Relaxed structures from a DFT study of interstitial H in amorphous InGaZnO4

They can include metastable forms and reference structures, such as a clean host or a free molecule. Learned potentials proposed many of the starting structures, and made any amorphous part.

A periodic cell (Ga24HIn24O96Zn24, charge +1), relaxed in r2SCAN:
169
Lattice="12.9342 0 0 0 12.9342 0 0 0 12.9342" pbc="T T T"
O 1.071 1.423 0.006
O 12.02 3.193 0.14
O 0.445 11.333 0.105
O 1.981 4.437 0.303
In 7.714 8.62 0.283
O 11.568 8.652 0.259
In 10.13 11.675 0.307
In 10.201 4.176 0.405
O 5.324 11.313 0.461
Zn 3.847 3.778 0.894
O 8.327 5.171 0.939
O 10.995 6.062 0.868
O 0.981 6.999 0.916
Zn 12.251 1.462 0.961
O 8.991 2.556 1.017
O 2.687 9.576 1.096
Zn 7.183 3.621 1.194
Zn 7.095 11.385 1.269
O 10.958 0.227 1.452
Zn 2.183 1.361 1.617
O 4.641 7.499 1.55
Ga 1.567 10.984 1.555
In 4.646 9.824 1.767
O 2.705 12.433 1.806
O 9.064 8.044 1.882
Ga 10.743 8.858 1.893
In 2.539 7.641 2.01
O 6.692 9.498 1.975
Zn 12.493 6.338 2.053
O 7.898 12.797 2.133
Ga 8.837 6.251 2.283
O 10.369 10.611 2.271
O 5.649 3.963 2.359
O 3.059 2.838 2.547
In 9.402 1.269 2.68
O 0.351 1.067 2.753
O 5.207 0.552 3.05
O 10.939 2.786 3.016
In 5.253 5.933 2.978
O 0.412 10.889 2.982
Zn 11.972 12.264 2.967
H 11.777 2.283 3.081
O 11.805 7.965 3.122
O 3.091 5.939 3.236
Zn 4.914 2.459 3.324
O 0.019 5 3.334
O 7.235 6.555 3.314
Ga 3.71 12.461 3.341
Zn 7.391 8.604 3.539
In 1.894 4.204 3.611
Ga 6.88 0.005 3.746
O 4.173 10.7 3.676
O 9.761 5.738 3.801
O 2.289 8.696 3.76
O 10.413 12.889 4.127
O 7.807 1.557 4.156
In 0.33 9.24 4.304
In 9.62 10.906 4.378
O 7.453 11.256 4.405
Ga 0.957 1.094 4.477
In 11.345 4.295 4.458
O 2.743 0.436 4.667
O 8.995 8.837 4.703
In 10.663 7.527 4.907
O 0.957 2.857 4.969
Zn 7.857 5.574 4.967
Zn 2.337 6.768 5.064
O 6.181 8.85 5.14
Ga 3.298 9.655 5.092
O 5.42 5.954 5.189
O 11.476 9.811 5.186
O 5.055 2.784 5.3
O 0.505 7.346 5.337
O 12.81 0.122 5.601
O 2.748 4.793 5.683
O 5.924 12.88 5.707
Ga 6.202 10.846 5.761
Ga 4.565 4.493 5.944
O 11.007 2.828 5.957
O 7.991 3.945 5.974
O 11.062 5.707 6.037
O 3.494 8 5.988
O 1.639 10.139 6.013
In 7.085 2.006 6.057
In 10.777 0.651 6.166
In 4.13 0.942 6.237
Ga 5.241 7.607 6.152
Zn 7.904 8.57 6.338
O 4.424 10.577 6.322
O 9.971 11.523 6.476
O 8.024 6.672 6.584
Zn 1 11.952 6.598
In 1.46 3.448 6.892
Ga 9.545 3.474 6.873
Ga 11.125 9.989 7.031
O 8.925 1.665 7.122
In 12.67 6.577 7.068
O 10.855 8.068 7.106
O 7.245 10.165 7.237
O 2.746 12.586 7.421
O 3.276 2.472 7.568
O 5.307 4.622 7.642
Zn 9.709 6.524 7.745
Ga 1.264 9.44 7.755
O 5.83 1.641 7.879
O 12.752 10.726 7.872
Zn 8.659 11.316 7.906
O 0.653 1.838 7.989
O 0.602 4.94 7.961
O 5.696 7.694 7.965
Ga 3.723 11.105 7.956
O 9.69 4.605 8.323
In 6.904 5.97 8.339
O 0.744 7.836 8.333
O 10.989 0.511 8.495
Ga 4.822 3.074 8.486
Zn 2.208 1.038 8.717
O 2.683 9.877 8.828
O 10.23 10.281 8.751
O 5.22 11.386 8.911
Zn 9.148 1.224 9.036
Zn 6.086 0.151 9.059
In 6.105 9.424 9.095
O 7.989 12.622 9.131
O 8.511 7.183 9.199
Ga 12.305 1.627 9.26
In 11.614 11.645 9.575
Zn 0.42 4.482 9.793
O 11.8 3.248 9.918
Ga 10.076 3.977 10.031
Zn 0.184 7.571 10.135
In 9.57 8.762 10.078
O 6.981 5.06 10.166
O 7.789 9.884 10.171
O 0.019 0.146 10.271
O 4.613 3.154 10.262
O 2.953 0.724 10.4
O 9.031 2.529 10.384
O 11.271 7.628 10.514
O 1.559 3.18 10.77
O 4.931 9.541 10.909
O 0.793 9.196 11.026
In 2.846 9.222 10.991
Ga 3.191 2.393 11.119
O 0.554 5.919 11.068
In 7.891 11.73 11.064
Zn 8.065 6.284 11.155
O 5.942 12.723 11.165
Zn 5.95 4.082 11.397
O 9.96 5.159 11.433
O 11.095 10.796 11.455
O 2.967 11.23 11.641
Ga 4.789 11.292 11.616
In 1.519 12.694 11.68
O 9.233 0.084 11.891
O 3.172 7.258 11.938
O 9.127 7.764 11.956
Zn 8.543 1.848 12.141
Ga 10.82 6.995 12.199
O 6.499 7.357 12.153
Ga 12.534 9.868 12.219
Zn 5.476 1.19 12.427
Ga 0.782 3.265 12.444
Ga 1.741 6.102 12.422
O 6.73 2.607 12.482
Ga 4.861 6.822 12.657
O 3.807 2.024 12.834
O 4.879 5.006 12.761
O 8.32 10.608 12.864

A periodic cell (Ga24HIn24O96Zn24, charge +1), relaxed in HSE06:
169
Lattice="12.9342 0 0 0 12.9342 0 0 0 12.9342" pbc="T T T"
O 1.061 1.425 0.015
O 12.014 3.204 0.144
O 0.477 11.33 0.109
O 1.971 4.445 0.281
In 7.723 8.615 0.291
O 11.568 8.686 0.273
In 10.121 11.677 0.302
In 10.198 4.197 0.377
O 5.326 11.288 0.473
O 11.026 6.061 0.832
Zn 3.823 3.781 0.88
O 1.004 6.989 0.927
Zn 12.233 1.486 0.985
O 9.011 2.567 1.01
O 8.345 5.172 0.957
O 2.704 9.577 1.128
Zn 7.187 3.628 1.185
Zn 7.105 11.373 1.271
O 10.951 0.218 1.447
Zn 2.153 1.359 1.64
O 4.635 7.49 1.569
Ga 1.578 10.981 1.568
In 4.656 9.816 1.78
O 2.697 12.439 1.83
O 9.073 8.028 1.871
Ga 10.74 8.865 1.909
In 2.544 7.643 2.02
O 6.695 9.485 1.977
Zn 12.5 6.329 2.052
O 7.883 12.802 2.136
Ga 8.817 6.251 2.305
O 10.347 10.611 2.276
O 5.65 3.97 2.363
O 3.04 2.85 2.548
In 9.395 1.261 2.671
O 0.337 1.065 2.775
O 10.935 2.755 3.038
In 5.243 5.924 2.984
O 0.402 10.871 2.974
Zn 11.965 12.257 2.96
O 5.204 0.554 3.076
H 11.762 2.247 3.124
O 11.797 7.96 3.127
O 3.085 5.935 3.239
Zn 4.898 2.468 3.322
O 0.009 4.98 3.34
O 7.22 6.55 3.322
Ga 3.714 12.457 3.35
Zn 7.383 8.597 3.547
In 1.889 4.208 3.626
O 4.163 10.694 3.669
Ga 6.881 0.008 3.751
O 9.752 5.74 3.81
O 2.28 8.693 3.762
O 10.405 12.876 4.13
O 7.814 1.547 4.162
In 0.328 9.233 4.303
In 11.323 4.295 4.447
In 9.618 10.904 4.39
O 7.453 11.267 4.42
Ga 0.96 1.097 4.49
O 2.746 0.436 4.67
O 9 8.837 4.697
In 10.664 7.533 4.908
O 0.993 2.852 4.984
Zn 7.851 5.566 4.982
Zn 2.348 6.77 5.067
O 6.188 8.85 5.15
Ga 3.293 9.653 5.086
O 5.405 5.959 5.188
O 11.482 9.802 5.187
O 5.057 2.789 5.301
O 0.514 7.349 5.337
O 12.811 0.135 5.614
O 2.753 4.791 5.687
O 5.919 12.887 5.724
Ga 6.207 10.851 5.772
O 10.999 2.824 5.936
Ga 4.566 4.495 5.947
O 7.999 3.922 5.965
O 11.075 5.718 6.018
O 3.502 8.007 5.981
O 1.64 10.135 6.012
In 7.089 2 6.053
In 10.776 0.646 6.154
In 4.132 0.95 6.223
Ga 5.243 7.613 6.153
Zn 7.908 8.568 6.331
O 4.424 10.577 6.306
O 9.982 11.511 6.481
O 7.992 6.663 6.598
Zn 0.994 11.944 6.596
In 1.478 3.446 6.898
Ga 9.545 3.451 6.865
In 12.679 6.568 7.048
Ga 11.128 9.979 7.032
O 8.935 1.645 7.106
O 10.832 8.065 7.092
O 7.251 10.166 7.235
O 2.751 12.585 7.408
O 3.293 2.464 7.556
O 5.303 4.631 7.642
Zn 9.696 6.494 7.723
Ga 1.261 9.436 7.748
O 5.856 1.656 7.88
O 0.612 4.942 7.942
O 12.752 10.72 7.869
Ga 3.717 11.1 7.933
Zn 8.672 11.297 7.919
O 0.671 1.859 8.007
O 5.691 7.72 7.968
O 9.715 4.578 8.308
O 0.702 7.848 8.317
In 6.873 6.002 8.358
O 11.007 0.506 8.496
Ga 4.835 3.076 8.475
Zn 2.221 1.026 8.709
O 2.681 9.874 8.813
O 10.249 10.272 8.765
O 5.22 11.388 8.869
Zn 6.1 0.14 9.038
Zn 9.158 1.206 9.023
In 6.1 9.45 9.09
O 7.997 12.609 9.139
O 8.522 7.164 9.192
Ga 12.318 1.624 9.262
In 11.624 11.644 9.57
Zn 0.433 4.482 9.78
O 11.809 3.243 9.916
Ga 10.083 3.96 10.021
Zn 0.178 7.584 10.133
In 9.557 8.741 10.056
O 7.796 9.888 10.145
O 4.598 3.151 10.245
O 6.945 5.091 10.165
O 0.032 0.134 10.261
O 2.935 0.73 10.409
O 9.049 2.51 10.371
O 11.271 7.661 10.542
O 1.548 3.176 10.776
O 4.923 9.562 10.887
O 0.596 5.934 11.036
O 0.805 9.194 11.042
In 2.85 9.234 10.978
Ga 3.179 2.399 11.11
In 7.88 11.717 11.064
Zn 8.085 6.268 11.156
O 5.937 12.702 11.169
Zn 5.918 4.095 11.388
O 9.929 5.143 11.414
O 11.13 10.844 11.471
O 2.963 11.235 11.637
Ga 4.78 11.289 11.64
In 1.515 12.701 11.686
O 9.189 0.069 11.915
O 3.181 7.28 11.942
O 9.122 7.778 11.947
Zn 8.549 1.856 12.135
Ga 10.823 7.059 12.226
O 6.498 7.369 12.183
Ga 12.547 9.886 12.222
Zn 5.484 1.213 12.392
Ga 0.775 3.263 12.446
Ga 1.749 6.115 12.412
O 6.736 2.626 12.469
Ga 4.86 6.831 12.668
O 3.814 2.038 12.812
O 4.865 5.02 12.764
O 8.321 10.596 12.859

A periodic cell (Ga24HIn24O96Zn24, charge -1), relaxed in r2SCAN:
169
Lattice="12.9342 0 0 0 12.9342 0 0 0 12.9342" pbc="T T T"
O 1.158 1.394 0.011
O 8.439 10.709 0.044
O 12.065 3.196 0.203
O 1.987 4.432 0.23
In 7.775 8.752 0.263
O 5.4 11.17 0.3
In 10.337 11.621 0.326
O 11.38 9.639 0.563
In 10.228 4.019 0.728
O 8.182 5.241 0.768
Zn 3.85 3.801 0.859
O 0.897 6.984 0.908
O 8.789 2.527 1.005
Zn 7.076 3.629 1.078
O 10.713 6.033 1.079
O 2.65 9.58 1.075
Zn 7.096 11.412 1.314
O 10.977 0.257 1.496
Ga 1.529 10.996 1.543
Zn 2.174 1.305 1.637
Zn 12.15 1.819 1.574
O 4.59 7.529 1.556
In 4.633 9.832 1.707
O 2.758 12.378 1.799
O 9.04 8.138 1.898
Zn 12.375 6.364 2.036
In 2.482 7.643 1.979
O 6.682 9.532 2.002
Ga 8.914 6.29 2.127
Ga 10.655 9.043 2.107
O 7.763 12.879 2.185
O 5.606 3.961 2.318
O 3.062 2.82 2.516
O 10.22 10.747 2.589
In 9.357 1.276 2.704
O 10.776 2.944 2.696
O 0.474 0.96 2.782
In 5.268 5.955 2.941
O 0.366 10.864 2.955
Zn 11.864 12.196 3.01
O 5.154 0.541 3.149
O 0.029 4.979 3.235
O 3.088 5.931 3.192
O 7.249 6.568 3.217
O 11.73 7.971 3.165
Zn 4.905 2.46 3.324
Ga 3.677 12.418 3.383
In 1.898 4.195 3.563
Zn 7.419 8.608 3.552
O 9.685 5.71 3.735
O 2.244 8.689 3.733
O 4.168 10.657 3.671
Ga 6.834 0.005 3.842
O 10.4 0.067 4.197
O 7.79 1.536 4.243
In 11.335 4.173 4.281
In 0.289 9.21 4.317
Ga 0.944 1.075 4.522
In 9.562 10.969 4.541
O 7.421 11.241 4.452
O 2.72 0.374 4.726
O 8.992 8.827 4.783
O 0.976 2.857 4.937
Zn 7.873 5.603 4.902
In 10.532 7.375 4.914
Zn 2.345 6.726 5.026
O 5.455 5.93 5.143
Ga 3.294 9.614 5.071
O 6.223 8.821 5.179
O 11.515 9.941 5.212
O 5.1 2.757 5.305
O 0.536 7.31 5.33
O 12.831 0.129 5.681
O 2.808 4.762 5.657
Ga 6.203 10.77 5.804
O 5.93 12.82 5.781
O 11.034 2.842 5.904
O 8.064 3.975 5.912
Ga 4.628 4.474 5.927
O 11.107 5.55 5.919
O 3.52 7.952 5.915
O 1.647 10.094 6
In 7.146 2.077 6.123
Ga 5.266 7.567 6.144
In 10.784 0.715 6.195
In 4.16 0.886 6.242
O 4.419 10.517 6.343
Zn 7.966 8.503 6.475
O 9.968 11.596 6.538
O 8.09 6.6 6.581
Zn 1.046 11.906 6.593
Ga 9.643 3.661 6.831
In 1.51 3.432 6.853
In 12.629 6.503 7.011
O 10.867 8.012 6.991
Ga 11.134 9.943 7.017
O 8.992 1.812 7.173
O 7.247 10.142 7.296
O 3.316 2.428 7.53
O 2.795 12.507 7.468
O 5.424 4.568 7.611
Ga 1.247 9.357 7.718
O 5.887 1.617 7.926
O 0.64 4.914 7.914
O 12.772 10.684 7.852
Zn 8.662 11.303 7.934
O 0.705 1.85 7.979
O 5.608 7.585 7.96
Ga 3.771 11.006 8.008
Zn 9.817 6.747 8.162
O 0.631 7.801 8.319
O 9.676 4.735 8.378
In 6.999 5.995 8.358
O 11.025 0.53 8.497
Ga 4.843 3.049 8.45
Zn 2.227 0.985 8.709
O 10.214 10.228 8.689
O 2.66 9.781 8.799
O 8.202 7.751 8.932
Zn 6.113 0.057 9.033
Zn 9.173 1.242 9.02
O 5.243 11.275 9.02
In 6.304 9.217 9.155
O 8.037 12.621 9.161
Ga 12.365 1.622 9.257
In 11.662 11.646 9.465
Zn 0.448 4.453 9.745
O 11.795 3.244 9.852
O 10.916 7.224 9.89
Ga 10.085 3.972 10.044
Zn 12.823 7.534 10.097
O 0.141 0.117 10.176
O 4.522 3.336 10.188
In 9.549 8.844 10.179
O 7.112 5.204 10.259
O 3.069 0.77 10.371
O 9.009 2.548 10.359
O 7.765 9.945 10.447
O 1.502 3.114 10.746
O 4.916 9.357 10.835
O 0.591 5.923 10.943
In 2.805 9.153 10.925
O 0.726 9.041 11.043
Ga 3.19 2.455 11.085
O 5.983 12.702 11.136
O 11.132 10.701 11.223
In 7.976 11.835 11.16
Zn 5.933 4.123 11.296
Ga 4.862 11.167 11.429
O 3.023 11.188 11.462
O 10.049 4.979 11.589
In 1.626 12.731 11.651
Zn 7.924 6.059 11.79
O 9.406 0.117 11.917
Ga 10.753 6.664 12.032
O 3.125 7.25 11.977
O 9.168 7.683 11.955
Zn 8.57 1.853 12.111
H 12.029 7.496 12.248
Ga 12.575 9.938 12.174
Zn 5.467 1.19 12.303
O 6.711 2.624 12.322
O 6.501 7.421 12.3
Ga 1.657 6.099 12.386
Ga 0.796 3.158 12.464
O 4.925 5.047 12.738
Ga 4.828 6.868 12.678
O 3.866 2.089 12.77
O 0.559 11.384 12.929

A periodic cell (Ga24HIn24O96Zn24, charge -1), relaxed in HSE06:
169
Lattice="12.9342 0 0 0 12.9342 0 0 0 12.9342" pbc="T T T"
O 1.151 1.417 0.022
O 0.576 11.404 0.031
O 12.042 3.174 0.213
O 1.969 4.45 0.2
In 10.3 11.649 0.223
In 7.817 8.708 0.318
O 11.32 9.677 0.517
O 5.374 11.224 0.472
In 10.209 3.989 0.723
Zn 3.819 3.813 0.85
O 8.181 5.23 0.771
O 0.922 6.991 0.895
O 8.775 2.5 0.976
Zn 7.075 3.611 1.055
O 10.69 5.978 1.114
O 2.693 9.588 1.119
Zn 7.144 11.38 1.377
O 10.914 0.212 1.484
Zn 12.085 1.791 1.581
O 4.588 7.533 1.552
Ga 1.563 11 1.552
Zn 2.111 1.317 1.678
In 4.679 9.785 1.801
O 2.736 12.413 1.809
O 9.092 8.106 1.914
Zn 12.395 6.33 1.998
In 2.484 7.649 1.981
O 6.738 9.493 2.031
Ga 10.704 9.036 2.087
O 5.569 3.939 2.245
Ga 8.932 6.258 2.15
O 7.758 12.84 2.291
O 3.008 2.839 2.521
In 9.321 1.266 2.723
O 10.72 2.932 2.701
O 10.232 10.687 2.67
O 0.405 0.932 2.783
In 5.24 5.92 2.872
O 0.379 10.828 2.95
Zn 11.813 12.133 2.98
O 3.046 5.912 3.126
O 11.8 7.964 3.115
O 5.141 0.568 3.197
O 12.919 4.931 3.211
O 7.234 6.514 3.174
Zn 4.861 2.487 3.314
Ga 3.682 12.422 3.362
In 1.861 4.214 3.582
Zn 7.428 8.505 3.604
O 4.17 10.679 3.662
O 9.655 5.739 3.803
O 2.356 8.665 3.76
Ga 6.819 0.085 3.94
O 10.361 0.023 4.216
O 7.793 1.643 4.225
In 11.28 4.195 4.265
In 0.39 9.209 4.314
Ga 0.909 1.064 4.508
In 9.53 10.921 4.578
O 7.424 11.333 4.593
O 2.687 0.369 4.69
O 0.989 2.829 4.94
Zn 7.819 5.573 4.891
In 10.653 7.451 4.888
O 8.961 8.754 4.914
O 5.281 5.888 4.979
Zn 2.498 6.771 5.018
O 6.036 8.847 4.98
Ga 3.441 9.563 5.092
O 11.54 9.736 5.224
O 5.038 2.823 5.283
O 0.647 7.322 5.291
O 2.72 4.776 5.645
O 12.815 0.105 5.671
O 5.987 0.199 5.835
Ga 6.274 10.534 5.78
O 11.018 2.837 5.863
Ga 4.544 4.508 5.897
O 11.205 5.622 5.868
O 8.06 4.019 6.022
O 3.673 7.939 5.991
O 1.735 10.08 6.006
In 4.112 0.958 6.142
In 7.112 2.099 6.142
Ga 5.477 7.487 6.138
In 10.786 0.689 6.172
O 4.486 10.64 6.291
O 7.276 6.708 6.412
O 10.032 11.496 6.549
Zn 1.061 11.887 6.548
In 1.501 3.416 6.844
Zn 8.27 8.356 6.766
Ga 9.639 3.559 6.852
In 12.769 6.49 6.936
O 10.861 7.956 7.039
Ga 11.174 9.879 7.037
O 9.007 1.745 7.137
O 7.285 10.027 7.29
O 2.775 12.556 7.408
O 3.333 2.425 7.511
O 5.284 4.678 7.6
Ga 1.31 9.363 7.71
O 12.795 10.658 7.829
O 0.646 4.894 7.912
Ga 3.757 11.084 7.931
Zn 8.677 11.231 7.927
O 0.717 1.856 7.974
O 6.025 1.803 8.077
O 5.533 7.728 8.106
Zn 10.142 6.545 8.288
O 0.65 7.819 8.291
Ga 4.825 3.122 8.442
O 9.832 4.63 8.373
In 6.832 6.086 8.423
O 11.044 0.515 8.479
O 8.467 7.541 8.63
Zn 2.25 0.993 8.698
O 10.258 10.177 8.731
O 2.696 9.851 8.8
O 5.242 11.373 8.899
Zn 6.127 0.129 8.988
Zn 9.166 1.185 8.999
In 6.088 9.411 9.145
O 8.028 12.563 9.134
Ga 12.386 1.605 9.247
In 11.695 11.639 9.426
Zn 0.474 4.45 9.748
O 11.842 3.201 9.908
O 10.99 7.22 9.981
O 0.173 0.104 10.139
Ga 10.138 3.898 10.075
Zn 12.903 7.563 10.096
In 9.48 8.723 10.072
O 4.439 3.43 10.165
O 9.034 2.503 10.331
O 7.068 5.262 10.268
O 7.755 9.868 10.284
O 3.054 0.793 10.378
O 1.48 3.107 10.763
O 0.636 5.945 10.918
O 4.889 9.509 10.921
In 2.796 9.236 10.95
Ga 3.173 2.481 11.075
O 0.724 9.094 11.054
In 7.915 11.741 11.104
O 11.204 10.869 11.249
O 5.963 12.662 11.179
Zn 5.86 4.162 11.282
O 10.057 4.955 11.582
O 2.981 11.248 11.55
Ga 4.801 11.24 11.656
In 1.591 12.78 11.665
Zn 7.895 6.042 11.837
O 9.274 0.078 11.884
O 3.131 7.309 11.95
O 9.157 7.665 11.907
Ga 10.755 6.648 12.014
Zn 8.528 1.842 12.077
Ga 12.575 10.005 12.183
Zn 5.473 1.226 12.278
O 6.699 2.664 12.268
O 6.501 7.46 12.31
Ga 1.685 6.124 12.367
H 12.034 7.437 12.357
Ga 0.774 3.171 12.475
O 3.875 2.122 12.74
O 4.888 5.099 12.73
Ga 4.821 6.913 12.666
O 8.4 10.672 12.93

A periodic cell (Ga24HIn24O96Zn24, charge +1), relaxed in r2SCAN:
169
Lattice="12.9342 0 0 0 12.9342 0 0 0 12.9342" pbc="T T T"
O 1.021 1.399 0.066
O 0.435 11.277 0.119
O 2.075 4.408 0.268
O 11.588 8.589 0.279
In 7.714 8.691 0.278
In 10.194 11.792 0.287
O 5.343 11.346 0.433
O 12.22 3.469 0.49
In 10.193 4.102 0.622
O 8.889 2.488 0.941
Zn 3.899 3.755 0.897
O 1.036 6.973 0.896
O 8.29 5.15 0.968
O 10.872 6.085 0.965
Zn 7.142 3.599 1.144
O 2.7 9.565 1.089
Zn 7.105 11.436 1.27
O 10.998 0.32 1.468
Zn 2.195 1.308 1.607
Zn 12.173 1.847 1.566
O 4.662 7.496 1.565
Ga 1.564 10.963 1.57
In 4.643 9.881 1.762
O 2.746 12.382 1.813
Zn 12.452 6.538 1.945
O 9.032 8.105 1.898
Ga 10.72 8.9 1.872
In 2.575 7.636 2.001
O 6.682 9.545 1.976
H 12.771 4.259 2.166
Ga 8.827 6.291 2.249
O 7.917 12.803 2.187
O 10.412 10.659 2.267
O 5.634 3.944 2.36
O 3.086 2.785 2.557
In 9.401 1.316 2.701
O 10.78 2.968 2.745
O 0.467 0.958 2.803
Zn 11.973 12.241 2.92
O 0.033 4.816 2.96
In 5.283 5.926 2.971
O 0.419 10.854 3
O 5.219 0.525 3.094
O 11.784 7.985 3.115
O 3.101 5.919 3.238
Zn 4.949 2.43 3.342
O 7.231 6.588 3.318
Ga 3.699 12.463 3.38
Zn 7.392 8.633 3.534
In 2.007 4.161 3.654
O 4.173 10.7 3.699
O 9.709 5.765 3.791
O 2.316 8.679 3.759
Ga 6.899 12.931 3.794
O 10.432 12.893 4.141
O 7.805 1.562 4.2
In 11.232 4.171 4.333
In 0.347 9.2 4.311
In 9.641 10.908 4.383
O 7.471 11.246 4.445
Ga 0.952 1.105 4.536
O 2.75 0.452 4.711
O 9.007 8.841 4.708
In 10.639 7.475 4.893
O 0.912 2.906 4.956
Zn 7.894 5.588 4.968
Zn 2.398 6.761 5.053
Ga 3.31 9.647 5.1
O 5.428 5.95 5.196
O 0.54 7.234 5.243
O 6.194 8.851 5.155
O 11.495 9.751 5.209
O 5.079 2.772 5.318
O 12.831 0.143 5.677
O 2.771 4.76 5.689
Ga 6.212 10.839 5.796
O 5.943 12.86 5.755
O 10.977 2.778 5.905
O 11.197 5.606 5.864
O 8.016 3.974 6.026
Ga 4.597 4.48 5.953
O 3.507 7.994 6.005
O 1.639 10.099 6.021
In 7.105 2.028 6.099
In 10.776 0.626 6.181
Ga 5.256 7.605 6.16
In 4.149 0.917 6.273
Zn 7.918 8.566 6.338
O 4.427 10.563 6.342
O 9.998 11.488 6.485
O 8.066 6.671 6.609
Zn 1.006 11.912 6.614
In 1.453 3.424 6.91
Ga 9.586 3.485 6.897
In 12.695 6.506 7.006
Ga 11.137 9.927 7.039
O 10.878 7.966 7.084
O 8.941 1.682 7.156
O 7.253 10.142 7.269
O 2.745 12.555 7.449
O 3.267 2.447 7.571
O 5.312 4.609 7.656
Ga 1.268 9.401 7.77
O 5.827 1.641 7.905
Zn 9.708 6.56 7.856
O 12.754 10.681 7.881
Zn 8.681 11.294 7.904
O 0.649 1.836 8.026
O 0.597 4.905 7.989
O 5.7 7.682 7.974
Ga 3.724 11.073 7.98
O 9.828 4.634 8.337
In 6.904 5.963 8.335
O 0.706 7.796 8.299
O 10.992 0.478 8.518
Ga 4.799 3.066 8.498
Zn 2.193 0.999 8.747
O 10.237 10.217 8.746
O 2.684 9.836 8.84
O 5.224 11.363 8.926
Zn 6.097 0.128 9.052
Zn 9.16 1.199 9.056
In 6.125 9.403 9.125
O 7.999 12.593 9.122
O 8.471 7.215 9.246
Ga 12.307 1.589 9.299
In 11.624 11.601 9.575
Zn 0.41 4.436 9.824
O 11.798 3.186 10.018
Ga 10.096 3.978 10.078
Zn 0.155 7.532 10.115
O 6.992 5.062 10.169
In 9.581 8.768 10.15
O 7.784 9.865 10.247
O 0.044 0.092 10.26
O 8.973 2.57 10.325
O 4.548 3.207 10.261
O 2.954 0.704 10.428
O 11.24 7.546 10.524
O 1.525 3.125 10.798
O 4.913 9.534 10.914
O 0.772 9.158 11.01
In 2.828 9.213 11.016
Ga 3.179 2.376 11.136
O 0.577 5.902 11.059
In 7.904 11.737 11.076
O 5.95 12.713 11.144
Zn 7.975 6.331 11.185
Zn 5.935 4.074 11.372
O 10.025 5.08 11.547
O 11.086 10.753 11.455
O 2.95 11.228 11.647
Ga 4.774 11.294 11.589
In 1.49 12.702 11.739
O 9.279 0.118 11.807
O 3.192 7.245 11.941
O 9.111 7.734 11.993
Zn 8.507 1.866 12.067
Ga 10.758 6.855 12.188
O 6.491 7.416 12.161
Ga 12.526 9.816 12.229
Zn 5.453 1.141 12.432
O 6.676 2.585 12.431
Ga 1.782 6.057 12.397
Ga 0.821 3.196 12.503
Ga 4.874 6.826 12.674
O 3.803 1.998 12.849
O 4.946 5.015 12.787
O 8.377 10.67 12.896
